Relaxed crystal structures

Li3Ni5O10 (P1), relaxed in r2SCANh:
{"group": "P1", "cell": {"a": 4.927, "b": 5.763, "c": 6.373, "alpha": 105.32, "beta": 96.78, "gamma": 106.87}, "sites": [["Li", "1a", 0, 0, 0], ["Li", "1a", 0.2038, 0.3998, 0.4], ["Li", "1a", 0.403, 0.8032, 0.7909], ["Ni", "1a", 0.0023, 0.4994, 0.9972], ["Ni", "1a", 0.2014, 0.8951, 0.3928], ["Ni", "1a", 0.4056, 0.2995, 0.798], ["Ni", "1a", 0.6025, 0.6931, 0.2001], ["Ni", "1a", 0.8024, 0.1062, 0.589], ["O", "1a", 0.129, 0.4417, 0.7257], ["O", "1a", 0.1371, 0.9772, 0.6851], ["O", "1a", 0.2719, 0.8216, 0.1056], ["O", "1a", 0.2901, 0.3722, 0.0758], ["O", "1a", 0.468, 0.2263, 0.5137], ["O", "1a", 0.4857, 0.7632, 0.4687], ["O", "1a", 0.7002, 0.6217, 0.9217], ["O", "1a", 0.705, 0.1823, 0.8879], ["O", "1a", 0.911, 0.0086, 0.2986], ["O", "1a", 0.9341, 0.568, 0.2797]]}
